Relaxed surfaces of TiSiCo2 (Fm-3m)

Miller indices refer to the conventional cell with roughly a = 5.7 Å. A slab's termination, or an adsorbate's site, needn't be the most stable one. Unless it was free, the lattice is the bulk crystal's, which may come from another functional.

A (110) slab (10 Co, 5 Si and 5 Ti atoms, net moment 7 μB), relaxed in r2SCAN:
20
Lattice="4.0404 0 0 0 5.714 0 0 0 22.7808" pbc="T T F"
Ti 0 0 7.27
Si 0 2.857 7.384
Co 2.02 1.509 7.485
Co 2.02 4.205 7.485
Si 2.02 0 9.323
Co 0 1.389 9.358
Ti 2.02 2.857 9.396
Co 0 4.325 9.358
Ti 0 0 11.39
Co 2.02 1.404 11.39
Si 0 2.857 11.39
Co 2.02 4.31 11.39
Co 0 1.389 13.423
Ti 2.02 2.857 13.385
Co 0 4.325 13.423
Si 2.02 0 13.458
Co 2.02 1.509 15.296
Co 2.02 4.205 15.296
Si 0 2.857 15.397
Ti 0 0 15.511

A (110) slab with H added as an adsorbate (20 Co, 1 H, 10 Si and 10 Ti atoms, net moment 14.8 μB), relaxed in r2SCAN with the first 24 atoms held:
41
Lattice="4.0404 5.714 0 -4.0404 5.714 0 0 0 22.7808" pbc="T T F"
Ti 0 0 6.02
Ti 0 5.714 6.02
Si 0 2.857 6.134
Si 0 8.571 6.134
Co -2.02 4.205 6.235
Co 2.02 4.205 6.235
Co -2.02 7.223 6.235
Co 2.02 7.223 6.235
Co 0 1.389 8.108
Ti -2.02 2.857 8.146
Ti 2.02 2.857 8.146
Co 0 4.325 8.108
Si -2.02 5.714 8.073
Si 2.02 5.714 8.073
Co 0 7.103 8.108
Co 0 10.039 8.108
Ti 0 0 10.14
Si 0 2.857 10.14
Co -2.02 4.31 10.14
Co 2.02 4.31 10.14
Ti 0 5.714 10.14
Co -2.02 7.118 10.14
Co 2.02 7.118 10.14
Si 0 8.571 10.14
Ti 2.02 2.858 12.138
Ti 2.02 8.57 12.138
Co 0.002 1.388 12.184
Co -0.002 4.326 12.184
Si -2.02 5.714 12.164
Si 2.02 5.714 12.213
Co -0.002 7.102 12.184
Co 0.002 10.04 12.184
Si 0 2.857 14.146
Co -2.02 4.245 14.066
Co 2.02 4.2 14.06
Co -2.02 7.183 14.066
Co 2.02 7.228 14.06
Si 0 8.571 14.146
Ti 0.016 5.714 14.269
Ti 4.025 5.714 14.269
H -2.02 5.714 15.059

A (110) slab with N added as an adsorbate (20 Co, 1 N, 10 Si and 10 Ti atoms, net moment 15.4 μB), relaxed in r2SCAN with the first 24 atoms held:
41
Lattice="4.0404 5.714 0 -4.0404 5.714 0 0 0 22.7808" pbc="T T F"
Ti 0 0 6.02
Ti 0 5.714 6.02
Si 0 2.857 6.134
Si 0 8.571 6.134
Co -2.02 4.205 6.235
Co 2.02 4.205 6.235
Co -2.02 7.223 6.235
Co 2.02 7.223 6.235
Co 0 1.389 8.108
Ti -2.02 2.857 8.146
Ti 2.02 2.857 8.146
Co 0 4.325 8.108
Si -2.02 5.714 8.073
Si 2.02 5.714 8.073
Co 0 7.103 8.108
Co 0 10.039 8.108
Ti 0 0 10.14
Si 0 2.857 10.14
Co -2.02 4.31 10.14
Co 2.02 4.31 10.14
Ti 0 5.714 10.14
Co -2.02 7.118 10.14
Co 2.02 7.118 10.14
Si 0 8.571 10.14
Ti 2.02 2.892 12.143
Si -2.02 5.714 12.114
Ti 2.02 8.536 12.142
Co 0.035 1.376 12.186
Co -0.035 4.337 12.186
Si 2.02 5.714 12.231
Co -0.036 7.092 12.186
Co 0.036 10.049 12.186
Si 0 2.857 14.111
Co -2.022 4.013 14.134
Co 2.016 4.277 14.082
Co 2.024 7.151 14.082
Co -2.018 7.415 14.135
Si 0 8.571 14.111
Ti -3.913 5.714 14.344
Ti -0.128 5.714 14.344
N -2.02 5.714 14.935
